Relaxed surfaces of SnS2 (P-3c1)

Miller indices refer to the conventional cell with roughly a = 13.2 Å, c = 12.6 Å. A slab's termination, or an adsorbate's site, needn't be the most stable one. Unless it was free, the lattice is the bulk crystal's, which may come from another functional.

A (0001) slab (52 S and 26 Sn atoms), relaxed in r2SCAN+rVV10:
78
Lattice="13.1762 0 0 -6.5881 11.4109 0 0 0 23.5539" pbc="T T F"
S 2.025 0.586 7.133
S 11.657 1.461 7.133
S 8.11 2.345 7.129
S 4.564 3.215 7.129
S 1.012 4.098 7.135
S -2.531 4.973 7.136
S 7.09 5.851 7.129
S 3.547 6.732 7.136
S 0 7.607 7.132
S -3.545 8.486 7.135
S 6.083 9.365 7.133
S 2.533 10.238 7.135
S -1.015 11.116 7.136
Sn 0 0 8.602
Sn 9.631 0.879 8.594
Sn 6.079 1.758 8.598
Sn 2.534 2.631 8.594
Sn -1.014 3.512 8.605
Sn 8.614 4.386 8.598
Sn 5.071 5.267 8.598
Sn 1.519 6.146 8.601
Sn -2.025 7.022 8.601
Sn 7.6 7.901 8.594
Sn 4.054 8.777 8.605
Sn 0.506 9.654 8.601
Sn -3.039 10.533 8.605
S 7.603 0.304 10.055
S 4.05 1.168 10.071
S 0.5 2.053 10.067
S 10.14 2.923 10.071
S 6.588 3.804 10.071
S 3.05 4.675 10.055
S -0.505 5.564 10.073
S 9.112 6.432 10.055
S 5.575 7.319 10.071
S 2.022 8.192 10.073
S -1.517 9.066 10.073
S -5.06 9.951 10.067
S 4.56 10.818 10.067
S 11.148 0.593 13.487
S 1.528 1.46 13.487
S 5.071 2.345 13.481
S 8.61 3.219 13.481
S -1.013 4.092 13.483
S 2.524 4.979 13.499
S 6.083 5.847 13.481
S -3.538 6.736 13.499
S 0 7.607 13.483
S 3.551 8.488 13.483
S 7.089 9.358 13.487
S -2.538 10.243 13.483
S 1.014 11.107 13.499
Sn 3.549 0.878 14.948
Sn 10.642 2.634 14.948
Sn 5.574 7.899 14.948
Sn 0 0 14.952
Sn 7.094 1.757 14.953
Sn 1.011 3.51 14.96
Sn 4.563 4.388 14.953
Sn 8.107 5.265 14.953
Sn -1.517 6.144 14.956
Sn 2.026 7.025 14.956
Sn -4.054 8.78 14.96
Sn -0.509 9.652 14.956
Sn 3.043 10.532 14.96
S 5.573 0.295 16.418
S 9.121 1.173 16.419
S -0.505 2.046 16.42
S 3.044 2.925 16.419
S 6.588 3.804 16.422
S 10.135 4.679 16.418
S 0.502 5.56 16.425
S 4.057 6.438 16.418
S 7.6 7.312 16.419
S -2.024 8.196 16.425
S 1.522 9.066 16.425
S 5.069 9.95 16.42
S -4.563 10.825 16.42
